Relaxed structures from a DFT study of interstitial H in amorphous In-Ga-Zn oxide (In:Ga:Zn = 3:2:1)

They can include metastable forms and reference structures, such as a clean host or a free molecule. Learned potentials proposed many of the starting structures, and made any amorphous part.

A periodic cell (Ga24HIn36O102Zn12, charge +1), relaxed in r2SCAN:
175
Lattice="13.0718 0 0 0 13.0718 0 0 0 13.0718" pbc="T T T"
Zn 11.77 10.93 0.008
In 1.283 6.543 0.082
O 9.54 6.736 0.086
O 9.007 1.559 0.294
O 3.626 2.721 0.335
O 2.287 10.629 0.346
In 2.244 12.725 0.261
In 12.616 2.687 0.415
O 10.978 3.911 0.366
O 4.444 13.031 0.368
Ga 11.082 5.73 0.512
Ga 5.896 8.921 0.496
Zn 9.137 3.451 0.712
Zn 9.748 8.585 0.653
O 7.799 9.193 0.705
O 6.552 6.207 0.824
O 11.738 0.948 1.249
Ga 4.853 1.608 1.177
Ga 2.341 3.733 1.225
Ga 1.146 9.468 1.219
O 2.994 5.558 1.278
Ga 5.523 11.846 1.364
O 7.265 12.423 1.367
O 12.725 10.616 1.719
O 0.99 7.708 1.78
O 0.553 3.305 2.185
O 1.968 0.241 2.252
O 11.474 6.004 2.277
O 5.587 8.807 2.302
O 8.578 4.037 2.474
O 9.847 9.052 2.559
O 4.355 11.268 2.58
In 7.125 5.495 2.699
O 5.114 1.213 2.937
O 2.973 3.456 2.991
In 7.636 9.095 3.002
O 2.02 9.835 3.023
Zn 8.318 12.734 3.026
Ga 11.428 0.712 3.06
O 10.3 12.344 3.076
Ga 4.001 9.382 3.228
In 11.249 10.432 3.262
O 8.293 7.01 3.417
In 1.176 11.734 3.359
In 12.561 4.664 3.497
In 3.336 5.642 3.501
O 11.029 2.489 3.586
In 1.454 1.941 3.662
Ga 9.234 2.919 3.748
O 5.424 4.925 3.688
In 10.476 7.212 3.708
O 3.296 7.681 3.724
O 7.577 11.102 3.771
O 8.15 1.438 3.854
In 1.141 7.978 3.904
O 12.994 0.527 4.051
O 1.191 5.837 4.178
O 12.12 8.563 4.17
In 4.271 12.496 4.204
In 4.514 2.777 4.285
O 12.664 11.168 4.67
O 3.075 1.318 4.859
O 11.227 5.508 4.901
O 4.43 10.103 4.874
O 0.281 3.303 5.097
O 7.287 8.873 5.108
O 2.38 11.76 5.182
O 3.462 4.612 5.445
Zn 7.948 7.149 5.527
Ga 7.778 10.682 5.539
O 9.422 3.172 5.623
In 7.508 1.708 5.818
In 11.489 2.548 5.813
O 9.826 7.553 5.829
O 5.8 2.947 5.904
Zn 12.537 9.606 5.934
Zn 2.781 9.912 5.919
Ga 12.669 12.644 5.904
O 11.048 0.518 6.021
In 5.47 5.169 5.995
In 1.45 4.863 6.09
O 7.511 5.436 6.122
O 1.255 8.724 6.11
Zn 5.535 9.083 6.082
O 9.558 10.566 6.072
O 5.004 12.978 6.122
O 5.106 7.202 6.319
O 7.871 12.752 6.283
Ga 11.295 6.47 6.5
In 2.865 0.116 6.669
O 0.811 0.63 6.819
O 6.644 10.523 7.07
In 9.857 12.324 7.136
O 12.945 5.758 7.184
O 12.146 11.259 7.156
Ga 6.263 12.292 7.248
In 8.728 4.31 7.305
O 11.81 8.223 7.287
In 9.816 9.004 7.425
O 3.89 9.246 7.495
O 8.026 2.385 7.753
O 11.908 2.707 7.927
O 1.968 3.973 7.907
O 10.294 5.626 7.927
Ga 4.145 7.33 7.867
O 4.819 5.246 8.111
In 0.658 7.821 8.065
O 3.11 1.514 8.2
In 0.891 2.174 8.246
In 3.977 3.355 8.341
O 2.453 6.784 8.354
O 8.184 8.186 8.438
O 3.143 11.981 8.475
O 6.558 13.065 8.879
O 9.418 0.072 8.976
In 11.935 4.75 9.023
Ga 3.821 10.337 8.955
O 10.323 10.375 8.994
Ga 12.083 11.044 8.987
Ga 6.967 1.777 9.121
O 8.018 4.911 9.309
Zn 8.973 6.659 9.309
In 10.804 1.488 9.535
O 5.719 3.073 9.483
O 5.144 7.556 9.489
O 12.195 12.813 9.557
O 0.018 6.571 9.739
Ga 3.028 0.312 9.759
In 1.87 5.364 9.843
In 6.062 5.592 9.789
In 6.792 8.927 9.848
O 13.051 9.652 9.768
O 5.389 10.547 9.94
Zn 8.051 12.128 9.91
O 10.413 3.52 9.968
O 1.337 1.187 10.082
O 0.387 3.738 10.089
O 2.757 9.333 10.061
O 3.044 3.553 10.467
O 10.284 7.487 10.517
Ga 8.751 3.779 10.633
O 4.532 0.913 10.68
O 8.017 2.064 10.669
Zn 9.887 9.599 10.698
O 8.104 10.322 10.835
Zn 3.701 7.96 10.915
O 7.417 7.043 10.96
Ga 13.055 0.295 11.155
In 12.341 7.998 11.169
O 2.835 12.117 11.235
Ga 1.537 2.826 11.317
H 9.982 7.202 11.41
In 1.548 10.359 11.361
In 5.061 12.078 11.418
In 4.809 2.85 11.488
O 11.486 1.306 11.617
O 5.437 4.848 11.597
O 2.719 6.361 11.564
O 7.179 12.709 11.629
O 0.139 11.811 12.093
Ga 7.531 1.286 12.344
O 8.354 4.435 12.266
O 10.935 9.311 12.327
O 0.849 8.651 12.406
O 1.032 1.392 12.531
Ga 7.835 6.186 12.547
O 12.391 6.335 12.491
O 4.794 7.97 12.522
O 1.191 4.046 12.796
O 10.029 11.871 12.848
In 8.024 11.162 12.888
Ga 10.486 0.545 13.032
In 4.546 5.978 13.016
O 5.726 10.685 12.956
O 6.164 2.221 13.061

A periodic cell (Ga24HIn36O102Zn12, charge +1), relaxed in HSE06:
175
Lattice="13.0718 0 0 0 13.0718 0 0 0 13.0718" pbc="T T T"
In 1.291 6.575 0.087
O 9.554 6.734 0.075
O 8.996 1.571 0.258
O 3.618 2.73 0.326
In 2.207 12.719 0.263
In 12.616 2.698 0.433
O 10.993 3.925 0.355
O 2.282 10.636 0.352
O 4.418 13.026 0.386
Ga 11.106 5.742 0.493
Ga 5.9 8.942 0.505
Zn 9.745 8.589 0.642
Zn 9.15 3.457 0.708
O 7.798 9.215 0.709
O 6.575 6.165 0.819
O 11.714 0.972 1.243
Ga 4.834 1.611 1.162
Ga 2.344 3.75 1.214
Ga 1.145 9.476 1.224
O 3.015 5.564 1.267
Ga 5.516 11.854 1.371
O 7.26 12.407 1.383
O 12.721 10.611 1.717
O 0.994 7.715 1.781
O 0.541 3.307 2.194
O 1.952 0.216 2.259
O 11.486 6.004 2.262
O 5.597 8.822 2.305
O 8.58 4.019 2.483
O 9.86 9.038 2.561
O 4.396 11.279 2.627
In 7.137 5.48 2.698
O 5.082 1.244 2.927
Ga 11.439 0.691 3.05
O 2.953 3.467 2.98
In 7.646 9.077 3.002
O 2.022 9.839 3.024
Zn 8.332 12.716 3.038
O 10.319 12.324 3.072
Ga 4.005 9.381 3.239
In 11.263 10.419 3.249
O 8.306 6.996 3.407
In 1.171 11.721 3.382
In 12.569 4.683 3.494
In 3.348 5.646 3.489
In 1.431 1.93 3.642
O 11.018 2.444 3.609
O 5.429 4.948 3.68
In 10.493 7.22 3.689
O 3.293 7.671 3.68
Ga 9.24 2.905 3.758
O 7.647 11.06 3.779
O 8.152 1.433 3.863
In 1.154 7.964 3.887
O 12.99 0.52 4.056
O 1.199 5.825 4.174
O 12.136 8.561 4.159
In 4.217 12.568 4.176
In 4.483 2.8 4.271
O 12.653 11.164 4.665
O 3.05 1.334 4.846
O 11.225 5.54 4.87
O 4.411 10.058 4.888
O 0.255 3.293 5.075
O 7.284 8.844 5.104
O 2.384 11.764 5.188
O 3.467 4.611 5.423
Zn 7.98 7.126 5.511
Ga 7.778 10.633 5.541
O 9.448 3.166 5.634
In 7.473 1.736 5.795
In 11.497 2.492 5.809
O 5.793 2.963 5.847
O 9.836 7.58 5.833
Zn 12.58 9.583 5.931
Zn 2.786 9.899 5.936
In 5.467 5.165 6
Ga 12.684 12.592 5.952
O 11.074 0.472 6.098
In 1.456 4.797 6.051
O 7.506 5.429 6.134
O 1.282 8.659 6.073
Zn 5.529 9.058 6.077
O 9.539 10.598 6.143
O 4.971 12.984 6.094
O 5.089 7.183 6.338
O 7.828 12.796 6.261
Ga 11.274 6.461 6.484
In 2.866 0.118 6.676
O 0.822 0.633 6.81
O 6.623 10.541 7.035
O 12.95 5.726 7.133
In 9.743 12.387 7.134
O 12.336 11.177 7.181
Ga 6.234 12.303 7.211
In 8.726 4.304 7.301
O 11.827 8.193 7.288
In 9.851 9.014 7.444
O 3.88 9.235 7.528
O 7.977 2.403 7.727
O 11.928 2.693 7.92
O 1.946 3.949 7.883
O 10.304 5.6 7.91
Ga 4.155 7.329 7.893
In 0.671 7.655 7.934
O 4.833 5.227 8.116
O 3.112 1.517 8.205
In 0.897 2.154 8.242
In 3.934 3.375 8.384
O 2.478 6.757 8.398
O 8.216 8.22 8.469
O 3.169 11.989 8.482
O 6.55 -0.001 8.842
O 9.404 0.085 8.993
In 11.935 4.724 9.001
Ga 3.825 10.34 8.977
O 10.349 10.393 8.981
Ga 12.101 11.061 8.993
Ga 6.938 1.782 9.102
O 8.017 4.916 9.304
Zn 8.969 6.668 9.329
In 10.817 1.476 9.53
O 5.686 3.061 9.486
O 5.163 7.55 9.502
O 12.2 12.838 9.553
O 0.008 6.576 9.701
Ga 3.029 0.316 9.764
In 6.063 5.584 9.792
O 10.4 3.498 9.93
In 1.847 5.386 9.896
In 6.804 8.925 9.871
O 13.008 9.752 9.929
Zn 8.008 12.138 9.916
O 5.4 10.545 9.956
O 1.337 1.206 10.087
O 0.385 3.773 10.098
O 2.778 9.366 10.112
O 3.026 3.57 10.476
O 10.303 7.495 10.517
O 7.982 2.074 10.649
Ga 8.749 3.769 10.613
O 4.526 0.908 10.696
Zn 9.903 9.623 10.689
O 8.108 10.329 10.845
Zn 3.712 7.973 10.934
O 7.424 7.033 10.962
Ga 13.051 0.313 11.16
In 12.36 8.022 11.152
O 2.823 12.13 11.244
Ga 1.52 2.842 11.323
H 10.011 7.217 11.409
In 1.529 10.375 11.379
In 5.035 12.074 11.435
In 4.795 2.851 11.485
O 11.473 1.304 11.604
O 5.41 4.85 11.585
O 2.713 6.378 11.581
O 7.155 12.713 11.64
O 0.163 11.87 12.148
O 8.371 4.431 12.246
Ga 7.516 1.301 12.322
O 10.933 9.32 12.328
O 0.854 8.657 12.42
O 1.017 1.421 12.533
Ga 7.855 6.176 12.543
O 12.411 6.36 12.478
O 4.828 7.96 12.534
O 1.183 4.056 12.807
In 8.02 11.18 12.892
O 10.02 11.885 12.854
Ga 10.476 0.557 13.019
O 6.143 2.214 13.047
In 4.57 5.981 13.023
O 5.714 10.696 12.966
Zn 11.771 10.939 13.067

A periodic cell (Ga24HIn36O102Zn12, net moment 1 μB), relaxed in r2SCAN:
175
Lattice="13.0718 0 0 0 13.0718 0 0 0 13.0718" pbc="T T T"
O 6.147 2.217 0.01
In 2.212 12.669 0.246
O 9.006 1.516 0.339
O 3.605 2.692 0.324
O 2.284 10.566 0.319
In 12.617 2.649 0.414
O 10.998 3.883 0.412
O 9.474 6.635 0.379
O 4.431 12.995 0.37
Ga 11.083 5.711 0.512
Ga 5.936 8.902 0.459
Zn 9.717 8.534 0.599
O 7.81 9.19 0.665
Zn 9.168 3.409 0.77
O 6.534 6.136 0.878
O 11.743 0.903 1.249
Ga 4.825 1.577 1.172
Ga 2.339 3.712 1.233
Ga 1.123 9.41 1.171
O 3.006 5.512 1.29
Ga 5.518 11.801 1.35
O 7.277 12.297 1.42
O 1.035 7.647 1.724
O 12.711 10.557 1.671
O 1.946 0.186 2.238
O 0.581 3.237 2.178
O 11.592 5.998 2.249
O 5.636 8.838 2.282
O 8.604 3.984 2.534
O 9.838 9.017 2.539
O 4.332 11.243 2.562
In 7.171 5.466 2.743
O 5.13 1.16 2.922
O 3.001 3.389 2.994
In 7.659 9.082 3.03
O 2.024 9.782 2.99
Ga 11.443 0.647 3.054
O 10.309 12.287 3.055
Zn 8.326 12.666 3.065
Ga 4.01 9.353 3.182
In 11.258 10.37 3.227
In 1.178 11.671 3.345
In 12.597 4.613 3.474
In 3.394 5.591 3.483
O 8.307 7.004 3.462
O 11.04 2.403 3.618
In 1.479 1.877 3.663
O 5.462 4.865 3.704
In 10.503 7.171 3.669
O 3.35 7.638 3.66
Ga 9.254 2.857 3.801
In 1.178 7.901 3.845
O 8.171 1.366 3.91
O 7.644 11.046 3.887
O 13 0.48 4.067
O 1.255 5.764 4.132
O 12.162 8.507 4.101
In 4.285 12.437 4.219
In 4.563 2.727 4.279
O 12.647 11.123 4.63
O 3.124 1.253 4.848
O 11.239 5.456 4.832
O 4.444 10.078 4.838
O 0.298 3.244 5.076
O 7.286 8.835 5.173
O 2.369 11.722 5.177
O 3.518 4.548 5.444
Zn 8.03 7.134 5.594
O 9.461 3.103 5.666
Ga 7.875 10.58 5.65
In 11.524 2.433 5.838
O 9.898 7.528 5.841
In 7.576 1.652 5.882
O 5.837 2.873 5.911
Zn 12.62 9.553 5.878
Zn 2.791 9.882 5.887
Ga 12.715 12.58 5.92
In 1.505 4.77 6.039
In 5.516 5.115 6.014
O 1.341 8.617 6.002
Zn 5.513 9.022 6.014
O 11.068 0.393 6.139
O 7.553 5.386 6.067
O 9.62 10.438 6.216
O 4.984 12.823 6.175
O 5.096 7.157 6.289
Ga 11.352 6.4 6.432
O 7.876 12.651 6.358
In 2.85 0.097 6.672
O 0.82 0.695 6.76
O 13.044 5.741 7.084
O 11.937 8.188 7.188
O 12.531 11.159 7.159
In 8.773 4.343 7.333
O 6.699 10.428 7.276
Ga 6.269 12.232 7.316
In 9.853 12.217 7.281
O 3.909 9.246 7.477
In 9.978 8.848 7.625
O 8.035 2.424 7.773
O 10.423 5.514 7.818
O 11.941 2.695 7.934
O 2.011 3.966 7.906
Ga 4.207 7.306 7.874
In 0.731 7.658 7.919
O 4.894 5.26 8.147
O 3.139 1.505 8.199
In 0.917 2.177 8.254
In 4.007 3.362 8.367
O 2.534 6.761 8.383
O 8.167 8.049 8.412
O 2.975 11.971 8.476
O 6.546 0.031 8.897
Ga 3.697 10.347 8.931
O 10.37 10.635 8.864
O 9.376 0.201 9.002
Ga 12.204 11.107 8.954
Ga 6.995 1.806 9.135
In 11.934 4.754 9.056
O 8.068 4.965 9.321
In 6.756 9.271 9.309
In 10.842 1.517 9.535
O 5.725 3.061 9.505
O 5.237 7.658 9.45
O 12.229 12.878 9.536
O 0.057 6.544 9.688
Ga 3.007 0.309 9.764
In 6.141 5.702 9.829
Zn 8.987 6.827 9.753
O 10.497 8.034 9.785
O 5.287 10.677 9.842
In 1.897 5.359 9.855
O 13.026 9.772 9.889
O 10.436 3.511 9.995
Zn 8.063 12.254 9.954
O 1.348 1.204 10.095
O 0.404 3.733 10.086
O 2.747 9.292 10.071
O 3.051 3.557 10.478
Ga 8.779 3.83 10.649
Zn 9.879 9.748 10.597
O 4.492 0.92 10.702
O 8.021 2.106 10.692
H 10.082 6.003 10.723
O 8.065 10.401 10.676
Zn 3.783 7.973 10.911
O 7.483 6.975 11.081
In 12.225 7.996 11.062
Ga 13.063 0.307 11.168
O 2.81 12.096 11.232
Ga 1.547 2.835 11.329
In 1.506 10.325 11.354
In 5.039 12.096 11.421
In 4.821 2.864 11.491
O 11.494 1.309 11.639
O 5.42 4.87 11.575
O 2.731 6.375 11.558
O 7.16 12.745 11.671
O 0.148 11.848 12.147
O 8.354 4.354 12.329
O 10.837 9.288 12.268
Ga 7.542 1.336 12.351
O 12.306 6.322 12.392
O 0.737 8.627 12.378
O 1.046 1.405 12.538
Ga 7.872 6.112 12.645
O 4.774 7.947 12.566
O 1.181 4.069 12.802
In 8.013 11.141 12.839
O 10.02 11.852 12.775
O 5.723 10.668 12.913
Ga 10.486 0.514 13.031
In 4.546 5.955 13.041
Zn 11.753 10.868 13.024
In 1.222 6.516 13.068

A periodic cell (Ga24HIn36O102Zn12, net moment 1 μB), relaxed in HSE06:
175
Lattice="13.0718 0 0 0 13.0718 0 0 0 13.0718" pbc="T T T"
In 1.236 6.546 0.007
O 8.998 1.523 0.305
O 3.598 2.688 0.328
O 2.276 10.581 0.328
In 2.191 12.671 0.251
In 12.625 2.65 0.445
O 11.02 3.888 0.411
O 9.497 6.63 0.352
O 4.417 12.99 0.383
Ga 11.109 5.715 0.501
Ga 5.941 8.921 0.465
Zn 9.714 8.531 0.592
O 7.813 9.209 0.66
Zn 9.188 3.407 0.765
O 6.56 6.089 0.881
O 11.718 0.92 1.248
Ga 4.816 1.575 1.167
Ga 2.348 3.723 1.234
Ga 1.123 9.424 1.181
O 3.037 5.51 1.291
Ga 5.516 11.805 1.354
O 7.275 12.283 1.427
O 1.054 7.66 1.727
O 12.704 10.549 1.669
O 1.927 0.171 2.24
O 0.578 3.241 2.196
O 11.604 6 2.24
O 5.649 8.85 2.284
O 8.603 3.962 2.539
O 9.848 9.004 2.544
O 4.365 11.252 2.597
In 7.181 5.447 2.75
O 5.107 1.177 2.92
O 2.991 3.396 2.994
In 7.668 9.066 3.033
O 2.028 9.791 2.996
Ga 11.451 0.627 3.054
O 10.329 12.263 3.057
Zn 8.341 12.639 3.074
Ga 4.018 9.355 3.192
In 11.275 10.356 3.22
In 1.186 11.668 3.37
In 12.616 4.637 3.475
In 3.405 5.597 3.485
O 8.317 6.989 3.452
O 11.03 2.362 3.64
O 3.35 7.636 3.636
In 1.467 1.873 3.658
O 5.464 4.888 3.706
In 10.518 7.173 3.656
Ga 9.256 2.834 3.803
In 1.193 7.901 3.84
O 8.174 1.349 3.914
O 7.677 11.011 3.893
O 13.005 0.472 4.068
O 1.268 5.765 4.13
O 12.175 8.505 4.093
In 4.263 12.473 4.213
In 4.546 2.738 4.271
O 12.65 11.12 4.633
O 3.109 1.265 4.842
O 11.245 5.474 4.804
O 4.435 10.054 4.85
O 0.279 3.24 5.068
O 7.278 8.81 5.169
O 2.383 11.732 5.184
O 3.517 4.548 5.435
Zn 8.052 7.116 5.582
O 9.465 3.092 5.668
Ga 7.862 10.546 5.655
In 11.519 2.41 5.841
O 9.91 7.527 5.842
In 7.565 1.658 5.867
O 5.851 2.882 5.853
Zn 12.638 9.541 5.879
Zn 2.796 9.881 5.903
Ga 12.724 12.562 5.939
In 1.506 4.735 6.019
In 5.506 5.107 6.027
O 1.351 8.598 5.99
Zn 5.502 8.986 6.004
O 7.535 5.391 6.102
O 11.084 0.374 6.172
O 9.598 10.444 6.24
O 4.972 12.835 6.157
O 5.064 7.136 6.31
Ga 11.352 6.385 6.418
O 7.868 12.672 6.352
In 2.856 0.108 6.677
O 0.83 0.688 6.761
O 13.058 5.738 7.034
O 11.941 8.174 7.194
O 12.586 11.136 7.169
In 8.762 4.329 7.328
O 6.679 10.445 7.252
Ga 6.263 12.248 7.29
In 9.822 12.222 7.275
O 3.898 9.243 7.506
In 9.993 8.851 7.615
O 7.99 2.433 7.757
O 10.442 5.453 7.777
O 11.95 2.673 7.936
O 1.985 3.955 7.895
Ga 4.202 7.307 7.901
In 0.736 7.593 7.864
O 3.134 1.514 8.204
In 0.913 2.167 8.247
O 4.89 5.247 8.161
In 3.957 3.385 8.419
O 2.535 6.765 8.427
O 8.169 8.123 8.395
O 2.991 11.986 8.482
O 6.54 0.039 8.872
Ga 3.695 10.357 8.947
O 10.389 10.613 8.856
O 9.387 0.188 9
Ga 12.211 11.103 8.953
Ga 6.956 1.815 9.12
In 11.908 4.747 9.078
O 8.062 4.959 9.319
In 6.748 9.305 9.291
In 10.853 1.497 9.523
O 5.686 3.054 9.514
O 5.254 7.657 9.457
O 12.24 12.873 9.533
O 0.042 6.547 9.661
Zn 8.909 6.84 9.721
Ga 2.997 0.319 9.769
In 6.13 5.687 9.842
O 10.5 7.987 9.815
O 5.289 10.693 9.847
In 1.865 5.384 9.892
O 13.013 9.804 9.946
O 10.419 3.483 9.974
Zn 8.04 12.273 9.955
O 1.338 1.224 10.097
O 0.392 3.768 10.1
O 2.772 9.326 10.121
O 3.026 3.574 10.492
H 10.339 6.197 10.54
Ga 8.768 3.808 10.63
Zn 9.875 9.74 10.591
O 4.48 0.919 10.713
O 7.984 2.104 10.673
O 8.064 10.411 10.67
Zn 3.796 7.978 10.928
O 7.473 6.936 11.09
In 12.246 8.011 11.063
Ga 13.057 0.312 11.167
O 2.797 12.113 11.243
Ga 1.519 2.851 11.335
In 1.502 10.338 11.373
In 5.018 12.099 11.433
In 4.796 2.861 11.498
O 11.479 1.29 11.62
O 5.385 4.864 11.575
O 2.718 6.391 11.572
O 7.141 12.746 11.677
O 0.154 11.87 12.165
Ga 7.527 1.343 12.337
O 8.384 4.345 12.311
O 10.838 9.291 12.262
O 12.338 6.34 12.396
O 0.739 8.641 12.39
O 1.024 1.419 12.536
Ga 7.893 6.09 12.646
O 4.8 7.936 12.583
O 1.178 4.068 12.823
In 8.008 11.155 12.838
O 10.01 11.858 12.788
O 5.712 10.677 12.917
Ga 10.479 0.52 13.018
Zn 11.751 10.872 13.015
O 6.128 2.209 13.069
In 4.575 5.957 13.059

A periodic cell (Ga24HIn36O102Zn12, charge -1), relaxed in r2SCAN:
175
Lattice="13.0718 0 0 0 13.0718 0 0 0 13.0718" pbc="T T T"
O 6.112 2.227 0.028
In 2.193 12.682 0.245
O 8.987 1.519 0.318
O 3.573 2.685 0.311
O 2.303 10.577 0.323
In 12.606 2.642 0.433
O 11 3.89 0.367
O 9.479 6.631 0.386
O 4.42 12.991 0.365
Ga 11.097 5.721 0.493
Ga 5.937 8.896 0.454
Zn 9.721 8.532 0.599
O 7.811 9.186 0.662
Zn 9.178 3.404 0.764
O 6.537 6.135 0.878
Ga 4.788 1.577 1.171
Ga 2.333 3.723 1.234
Ga 1.139 9.415 1.171
O 11.714 0.903 1.252
O 3.033 5.511 1.281
Ga 5.516 11.801 1.339
O 7.276 12.296 1.416
O 1.054 7.652 1.72
O 12.727 10.565 1.686
O 1.961 0.184 2.242
O 0.582 3.221 2.183
O 11.6 5.985 2.237
O 5.645 8.828 2.278
O 8.624 3.972 2.534
O 9.84 8.99 2.546
O 4.344 11.24 2.561
In 7.192 5.458 2.735
O 5.115 1.154 2.916
O 3.014 3.387 2.982
In 7.667 9.047 3.036
O 2.038 9.78 2.987
O 10.306 12.255 3.041
Ga 11.435 0.617 3.058
Zn 8.325 12.642 3.072
Ga 4.021 9.354 3.181
In 11.261 10.341 3.232
In 1.17 11.662 3.338
In 12.605 4.607 3.477
In 3.43 5.591 3.466
O 8.323 6.979 3.485
O 11.046 2.373 3.626
In 1.475 1.872 3.667
O 5.488 4.868 3.708
In 10.514 7.137 3.693
O 3.373 7.637 3.655
Ga 9.265 2.84 3.803
In 1.197 7.883 3.847
O 8.178 1.35 3.898
O 7.654 11.013 3.886
O 13.005 0.456 4.048
O 1.298 5.734 4.051
O 12.173 8.481 4.09
In 4.273 12.456 4.202
In 4.568 2.73 4.277
O 12.643 11.105 4.627
O 3.121 1.272 4.849
O 11.228 5.407 4.828
O 4.466 10.082 4.833
O 0.304 3.229 5.075
O 7.3 8.796 5.18
O 2.378 11.74 5.159
O 3.552 4.533 5.447
O 9.457 3.066 5.672
Zn 8.07 7.12 5.667
Ga 7.882 10.541 5.65
In 11.524 2.386 5.847
In 7.601 1.661 5.882
O 5.865 2.873 5.877
O 9.949 7.478 5.88
Zn 12.627 9.54 5.873
Zn 2.812 9.91 5.876
Ga 12.729 12.558 5.925
In 1.537 4.76 5.992
In 5.563 5.099 6.027
O 1.375 8.651 5.957
Zn 5.519 9.007 6.005
O 11.054 0.321 6.091
O 7.598 5.372 6.151
O 9.622 10.403 6.217
O 4.968 12.832 6.159
O 5.102 7.144 6.277
O 7.867 12.651 6.338
Ga 11.418 6.354 6.452
In 2.84 0.116 6.671
O 0.817 0.709 6.737
O 0.13 5.951 6.85
O 11.962 8.242 7.22
O 12.664 11.143 7.165
O 6.694 10.43 7.255
Ga 6.261 12.234 7.284
In 9.821 12.199 7.27
In 8.864 4.319 7.39
O 3.919 9.252 7.474
In 10.007 8.831 7.676
O 8.004 2.429 7.781
O 10.581 5.405 7.836
O 11.887 2.528 7.912
O 1.956 4.003 7.917
Ga 4.227 7.297 7.871
In 0.776 7.693 7.87
O 4.889 5.279 8.142
O 3.103 1.538 8.192
In 0.848 2.217 8.243
In 3.947 3.407 8.378
O 2.559 6.81 8.431
O 8.161 8.042 8.388
O 2.996 11.995 8.478
O 10.394 10.69 8.828
O 6.496 0.031 8.873
Ga 3.712 10.361 8.922
Ga 12.229 11.106 8.931
O 9.32 0.184 8.987
Ga 6.93 1.808 9.114
O 8.076 4.955 9.338
In 6.776 9.267 9.297
O 5.253 7.665 9.449
In 10.849 1.438 9.484
O 5.668 3.071 9.478
In 11.651 4.972 9.647
O 12.25 12.853 9.557
O 0.061 6.622 9.673
Ga 2.985 0.349 9.755
In 1.831 5.383 9.825
In 6.169 5.72 9.812
Zn 9.041 6.83 9.834
O 10.491 8.124 9.793
O 5.302 10.679 9.838
O 13.036 9.823 9.935
Zn 8.006 12.268 9.948
O 10.302 3.349 9.96
O 1.32 1.255 10.092
O 0.306 3.8 10.132
O 2.767 9.328 10.084
O 3.005 3.588 10.48
Zn 9.891 9.806 10.588
O 4.478 0.932 10.701
O 7.88 2.094 10.711
Ga 8.701 3.777 10.665
H 10.309 5.782 10.675
O 8.065 10.417 10.67
Zn 3.773 7.962 10.886
O 7.503 6.978 11.097
In 12.216 8.062 11.051
Ga 13.063 0.322 11.178
O 2.785 12.131 11.226
Ga 1.494 2.883 11.329
In 1.514 10.346 11.364
In 5.011 12.093 11.414
In 4.797 2.875 11.479
O 2.72 6.379 11.544
O 11.489 1.301 11.636
O 5.421 4.873 11.551
O 7.123 12.731 11.681
O 0.167 11.885 12.197
O 8.327 4.337 12.346
O 10.837 9.32 12.293
Ga 7.492 1.319 12.375
O 12.318 6.339 12.365
O 0.736 8.65 12.389
O 1.035 1.435 12.54
Ga 7.882 6.104 12.649
O 4.774 7.949 12.551
O 1.16 4.1 12.825
In 8.009 11.134 12.832
O 10.012 11.857 12.77
O 5.714 10.662 12.91
Ga 10.472 0.521 13.013
In 4.551 5.958 13.018
Zn 11.759 10.891 13.042
In 1.226 6.532 13.059
